Relaxed structures from a DFT study of these cases:
- a single Ru adatom on Ru(0001)
- a 2-atom Ru cluster on Ru(0001)
- a 3-atom Ru cluster on Ru(0001)
- a 4-atom Ru cluster on Ru(0001)
- a 5-atom Ru cluster on Ru(0001)
- a 6-atom Ru cluster on Ru(0001)

They can include metastable forms and reference structures, such as a clean host or a free molecule. Learned potentials proposed many of the starting structures, and made any amorphous part.

A slab (Ru70), relaxed in RPBE with the first 32 atoms held:
70
Lattice="10.9376 0 0 5.4688 9.4723 0 0 0 25.2491" pbc="T T F"
Ru 0 0 2.028
Ru 2.735 0 2.028
Ru 5.469 0 2.028
Ru 8.203 0 2.028
Ru 1.367 2.368 2.028
Ru 4.102 2.368 2.028
Ru 6.837 2.368 2.028
Ru 9.57 2.368 2.028
Ru 2.735 4.737 2.028
Ru 5.469 4.737 2.028
Ru 8.203 4.737 2.028
Ru 10.937 4.737 2.028
Ru 4.102 7.104 2.028
Ru 6.836 7.104 2.028
Ru 9.57 7.104 2.028
Ru 12.305 7.104 2.028
Ru 2.735 1.579 4.185
Ru 5.469 1.579 4.185
Ru 8.203 1.579 4.185
Ru 10.937 1.579 4.185
Ru 4.102 3.947 4.185
Ru 6.836 3.947 4.185
Ru 9.57 3.947 4.185
Ru 12.305 3.947 4.185
Ru 5.469 6.315 4.185
Ru 8.203 6.315 4.185
Ru 10.937 6.315 4.185
Ru 13.672 6.315 4.185
Ru 6.837 8.683 4.185
Ru 9.57 8.683 4.185
Ru 12.305 8.683 4.185
Ru 15.039 8.683 4.185
Ru 0 0 6.348
Ru 5.469 -0.001 6.331
Ru 4.101 2.368 6.33
Ru 6.836 2.368 6.33
Ru 9.575 2.365 6.331
Ru 12.3 2.365 6.331
Ru 2.734 4.737 6.33
Ru 5.469 4.736 6.33
Ru 8.204 4.737 6.331
Ru 10.938 4.714 6.31
Ru 6.836 7.11 6.331
Ru 9.551 7.115 6.311
Ru 12.324 7.115 6.311
Ru 15.039 7.11 6.331
Ru 8.198 9.47 6.331
Ru 13.677 9.47 6.331
Ru 2.74 1.582 8.423
Ru 8.197 1.582 8.423
Ru 10.938 1.589 8.416
Ru 5.469 6.308 8.423
Ru 10.937 6.315 8.445
Ru 6.844 8.678 8.416
Ru 15.031 8.678 8.416
Ru 5.469 1.627 8.47
Ru 4.144 3.923 8.47
Ru 6.794 3.923 8.47
Ru 9.593 3.876 8.508
Ru 12.282 3.876 8.508
Ru 8.153 6.37 8.508
Ru 13.722 6.37 8.508
Ru 9.498 8.699 8.508
Ru 12.377 8.699 8.508
Ru 8.336 4.813 10.455
Ru 10.937 4.823 10.483
Ru 13.538 4.813 10.454
Ru 9.646 7.061 10.483
Ru 12.229 7.061 10.483
Ru 10.938 9.318 10.455

A slab (Ru70), relaxed in PBEsol with the first 32 atoms held:
70
Lattice="10.7644 0 0 5.3822 9.3222 0 0 0 24.8492" pbc="T T F"
Ru 0 0 1.996
Ru 2.692 0 1.996
Ru 5.382 0 1.996
Ru 8.073 0 1.996
Ru 1.345 2.33 1.996
Ru 4.037 2.33 1.996
Ru 6.728 2.33 1.996
Ru 9.419 2.33 1.996
Ru 2.692 4.662 1.996
Ru 5.382 4.662 1.996
Ru 8.073 4.662 1.996
Ru 10.764 4.662 1.996
Ru 4.037 6.992 1.996
Ru 6.728 6.992 1.996
Ru 9.419 6.992 1.996
Ru 12.11 6.992 1.996
Ru 2.692 1.554 4.119
Ru 5.382 1.554 4.119
Ru 8.073 1.554 4.119
Ru 10.764 1.554 4.119
Ru 4.037 3.884 4.119
Ru 6.728 3.884 4.119
Ru 9.419 3.884 4.119
Ru 12.11 3.884 4.119
Ru 5.382 6.215 4.119
Ru 8.073 6.215 4.119
Ru 10.764 6.215 4.119
Ru 13.456 6.215 4.119
Ru 6.728 8.546 4.119
Ru 9.419 8.546 4.119
Ru 12.11 8.546 4.119
Ru 14.801 8.546 4.119
Ru 0 0 6.249
Ru 5.382 0 6.234
Ru 4.036 2.33 6.232
Ru 6.728 2.33 6.232
Ru 9.423 2.327 6.233
Ru 12.106 2.326 6.232
Ru 10.764 4.64 6.212
Ru 2.691 4.661 6.234
Ru 5.382 4.662 6.232
Ru 8.073 4.661 6.234
Ru 6.726 6.997 6.232
Ru 9.401 7.002 6.212
Ru 12.128 7.002 6.212
Ru 14.803 6.997 6.233
Ru 8.068 9.321 6.233
Ru 13.461 9.321 6.233
Ru 2.697 1.558 8.301
Ru 5.382 1.605 8.347
Ru 8.067 1.558 8.301
Ru 10.764 1.562 8.291
Ru 4.081 3.859 8.347
Ru 6.684 3.859 8.347
Ru 5.382 6.208 8.301
Ru 10.764 6.215 8.309
Ru 6.735 8.541 8.291
Ru 14.794 8.541 8.291
Ru 9.444 3.815 8.372
Ru 12.085 3.815 8.372
Ru 8.025 6.271 8.372
Ru 13.503 6.271 8.372
Ru 9.346 8.559 8.373
Ru 12.183 8.559 8.372
Ru 8.193 4.73 10.273
Ru 10.764 4.749 10.318
Ru 13.336 4.73 10.272
Ru 9.495 6.948 10.318
Ru 12.034 6.948 10.318
Ru 10.765 9.184 10.272

A slab (Ru70), relaxed in RPBE with the first 32 atoms held:
70
Lattice="10.9376 0 0 5.4688 9.4723 0 0 0 25.2491" pbc="T T F"
Ru 0 0 2.028
Ru 2.735 0 2.028
Ru 5.469 0 2.028
Ru 8.203 0 2.028
Ru 1.367 2.368 2.028
Ru 4.102 2.368 2.028
Ru 6.837 2.368 2.028
Ru 9.57 2.368 2.028
Ru 2.735 4.737 2.028
Ru 5.469 4.737 2.028
Ru 8.203 4.737 2.028
Ru 10.937 4.737 2.028
Ru 4.102 7.104 2.028
Ru 6.836 7.104 2.028
Ru 9.57 7.104 2.028
Ru 12.305 7.104 2.028
Ru 2.735 1.579 4.185
Ru 5.469 1.579 4.185
Ru 8.203 1.579 4.185
Ru 10.937 1.579 4.185
Ru 4.102 3.947 4.185
Ru 6.836 3.947 4.185
Ru 9.57 3.947 4.185
Ru 12.305 3.947 4.185
Ru 5.469 6.315 4.185
Ru 8.203 6.315 4.185
Ru 10.937 6.315 4.185
Ru 13.672 6.315 4.185
Ru 6.837 8.683 4.185
Ru 9.57 8.683 4.185
Ru 12.305 8.683 4.185
Ru 15.039 8.683 4.185
Ru 5.475 0.004 6.312
Ru 8.196 -0.001 6.341
Ru 1.382 2.379 6.324
Ru 4.108 2.376 6.336
Ru 6.832 2.362 6.341
Ru 9.573 2.37 6.324
Ru 5.457 4.731 6.34
Ru 8.194 4.748 6.296
Ru 10.954 4.744 6.323
Ru 6.841 7.107 6.34
Ru 9.557 7.097 6.336
Ru 12.315 7.106 6.336
Ru 15.029 7.097 6.34
Ru 5.474 9.458 6.296
Ru 8.19 9.465 6.336
Ru 13.667 4.733 6.351
Ru 2.756 1.57 8.416
Ru 11.018 1.575 8.428
Ru 4.114 3.944 8.434
Ru 12.268 3.925 8.429
Ru 9.608 4.019 8.428
Ru 5.485 6.324 8.425
Ru 10.94 6.338 8.416
Ru 13.676 6.327 8.434
Ru 9.55 8.671 8.418
Ru 5.405 1.536 8.48
Ru 8.231 1.595 8.546
Ru 6.795 3.975 8.463
Ru 8.191 6.291 8.488
Ru 12.236 8.649 8.48
Ru 15.043 8.633 8.463
Ru 6.809 8.685 8.488
Ru 6.711 2.363 10.443
Ru 9.916 2.568 10.408
Ru 13.605 9.367 10.444
Ru 10.621 0.177 10.558
Ru 8.197 4.373 10.558
Ru 8.389 1.687 12.042

A slab (Ru70), relaxed in PBEsol with the first 32 atoms held:
70
Lattice="10.7644 0 0 5.3822 9.3222 0 0 0 24.8492" pbc="T T F"
Ru 0 0 1.996
Ru 2.692 0 1.996
Ru 5.382 0 1.996
Ru 8.073 0 1.996
Ru 1.345 2.33 1.996
Ru 4.037 2.33 1.996
Ru 6.728 2.33 1.996
Ru 9.419 2.33 1.996
Ru 2.692 4.662 1.996
Ru 5.382 4.662 1.996
Ru 8.073 4.662 1.996
Ru 10.764 4.662 1.996
Ru 4.037 6.992 1.996
Ru 6.728 6.992 1.996
Ru 9.419 6.992 1.996
Ru 12.11 6.992 1.996
Ru 2.692 1.554 4.119
Ru 5.382 1.554 4.119
Ru 8.073 1.554 4.119
Ru 10.764 1.554 4.119
Ru 4.037 3.884 4.119
Ru 6.728 3.884 4.119
Ru 9.419 3.884 4.119
Ru 12.11 3.884 4.119
Ru 5.382 6.215 4.119
Ru 8.073 6.215 4.119
Ru 10.764 6.215 4.119
Ru 13.456 6.215 4.119
Ru 6.728 8.546 4.119
Ru 9.419 8.546 4.119
Ru 12.11 8.546 4.119
Ru 14.801 8.546 4.119
Ru 5.387 0.003 6.216
Ru 8.067 0 6.242
Ru 1.362 2.342 6.224
Ru 4.043 2.337 6.238
Ru 6.724 2.325 6.241
Ru 9.422 2.333 6.224
Ru 5.37 4.658 6.24
Ru 8.064 4.674 6.199
Ru 10.782 4.67 6.224
Ru 6.731 6.994 6.244
Ru 9.406 6.984 6.24
Ru 12.119 6.994 6.238
Ru 14.792 6.984 6.241
Ru 5.388 9.308 6.199
Ru 8.06 9.315 6.24
Ru 13.451 4.659 6.251
Ru 2.711 1.546 8.293
Ru 5.323 1.511 8.347
Ru 10.843 1.552 8.289
Ru 4.049 3.881 8.309
Ru 6.687 3.91 8.328
Ru 12.076 3.865 8.305
Ru 9.457 3.953 8.289
Ru 5.394 6.222 8.303
Ru 10.767 6.236 8.293
Ru 13.458 6.227 8.309
Ru 9.396 8.532 8.295
Ru 12.043 8.515 8.347
Ru 14.803 8.498 8.328
Ru 8.103 1.571 8.405
Ru 8.061 6.197 8.367
Ru 6.706 8.544 8.367
Ru 9.779 2.539 10.239
Ru 6.613 2.327 10.279
Ru 13.395 9.226 10.28
Ru 10.458 0.178 10.382
Ru 8.075 4.308 10.38
Ru 8.278 1.673 11.84
